Relaxed crystal structures

BaOTe (P4/nmm), no spin, relaxed in r2SCAN:
{"group": "P4/nmm", "origin": 2, "cell": {"a": 4.239, "c": 9.11}, "sites": [["Ba", "2c", 0.25, 0.25, 0.1635], ["O", "2c", 0.25, 0.25, 0.8821], ["Te", "2c", 0.25, 0.25, 0.6523]]}
